Relaxed surfaces of SnPdSe (P213)

Miller indices refer to the conventional cell with roughly a = 6.2 Å. A slab's termination, or an adsorbate's site, needn't be the most stable one. Unless it was free, the lattice is the bulk crystal's, which may come from another functional.

A (100) slab with O added as an adsorbate (1 O, 8 Pd, 8 Se and 8 Sn atoms), relaxed in RPBE with the first 12 atoms held:
25
Lattice="6.4394 0 0 0 6.4394 0 0 0 25.5567" pbc="T T F"
Se 1.047 5.33 5.922
Sn 2.432 1.922 6.528
Pd 3.417 5.991 6.552
Pd 0.135 3.135 6.81
Sn 5.766 0.581 7.265
Se 4.201 3.816 7.397
Sn 0.816 4.342 9.182
Se 2.313 1.14 9.261
Pd 3.269 3.447 9.915
Pd 6.418 0.32 9.951
Se 5.642 2.695 10.683
Sn 3.99 5.912 10.652
Sn 2.478 2.746 12.429
Se 0.801 5.912 12.352
Pd 3.163 0.219 13.128
Pd 6.411 3.538 13.089
Sn 5.607 1.084 13.813
Se 4.096 4.359 13.92
Se 2.251 0.42 15.557
Sn 0.625 3.397 15.749
Pd 6.407 0.781 16.357
Pd 2.868 2.457 16.797
O 5.962 4.715 16.84
Sn 3.932 4.896 17.107
Se 4.551 1.033 17.951

A (100) slab (8 Pd, 8 Se and 8 Sn atoms), relaxed in RPBE with the first 12 atoms held:
24
Lattice="6.4394 0 0 0 6.4394 0 0 0 25.5567" pbc="T T F"
Se 1.047 5.33 5.922
Sn 2.432 1.922 6.528
Pd 3.417 5.991 6.552
Pd 0.135 3.135 6.81
Sn 5.766 0.581 7.265
Se 4.201 3.816 7.397
Sn 0.816 4.342 9.182
Se 2.313 1.14 9.261
Pd 3.269 3.447 9.915
Pd 6.418 0.32 9.951
Se 5.642 2.695 10.683
Sn 3.99 5.912 10.652
Sn 2.469 2.73 12.408
Se 0.794 5.917 12.356
Pd 3.156 0.227 13.119
Pd 0.003 3.552 13.124
Sn 5.615 1.102 13.828
Se 4.094 4.379 13.911
Se 2.158 0.564 15.567
Sn 0.721 3.931 15.74
Pd 6.26 0.084 16.276
Pd 2.906 2.667 16.74
Sn 3.883 5.142 16.853
Se 4.621 1.106 17.887

A (100) slab with CO added as an adsorbate (1 C, 1 O, 8 Pd, 8 Se and 8 Sn atoms), relaxed in RPBE with the first 12 atoms held:
26
Lattice="6.4394 0 0 0 6.4394 0 0 0 25.5567" pbc="T T F"
Se 1.047 5.33 5.922
Sn 2.432 1.922 6.528
Pd 3.417 5.991 6.552
Pd 0.135 3.135 6.81
Sn 5.766 0.581 7.265
Se 4.201 3.816 7.397
Sn 0.816 4.342 9.182
Se 2.313 1.14 9.261
Pd 3.269 3.447 9.915
Pd 6.418 0.32 9.951
Se 5.642 2.695 10.683
Sn 3.99 5.912 10.652
Se 0.835 5.862 12.318
Sn 2.468 2.662 12.405
Pd 6.432 3.497 13.074
Pd 3.216 0.173 13.17
Sn 5.675 1.034 13.817
Se 4.053 4.264 14.011
Se 2.605 1.041 15.584
Sn 0.732 4.275 15.554
Pd 0.204 0.392 16.215
Pd 3.334 3.521 16.368
Sn 4.308 6.043 17.142
Se 5.804 2.633 17.182
C 2.691 3.486 18.189
O 2.424 3.401 19.307

A (100) slab (8 Pd, 8 Se and 8 Sn atoms), relaxed in RPBE with the first 12 atoms held:
24
Lattice="6.4394 0 0 0 6.4394 0 0 0 25.5567" pbc="T T F"
Se 1.047 5.33 5.922
Sn 2.432 1.922 6.528
Pd 3.417 5.991 6.552
Pd 0.135 3.135 6.81
Sn 5.766 0.581 7.265
Se 4.201 3.816 7.397
Sn 0.816 4.342 9.182
Se 2.313 1.14 9.261
Pd 3.269 3.447 9.915
Pd 6.418 0.32 9.951
Se 5.642 2.695 10.683
Sn 3.99 5.912 10.652
Sn 2.449 2.691 12.404
Se 0.8 5.915 12.375
Pd 3.168 0.228 13.143
Pd 0.023 3.54 13.103
Se 4.133 4.36 13.784
Sn 5.621 1.123 13.876
Se 2.232 0.592 15.655
Sn 0.67 3.797 15.792
Pd 6.297 6.348 16.249
Pd 3.017 2.766 16.509
Sn 3.999 5.134 16.513
Se 5.384 2.103 17.128
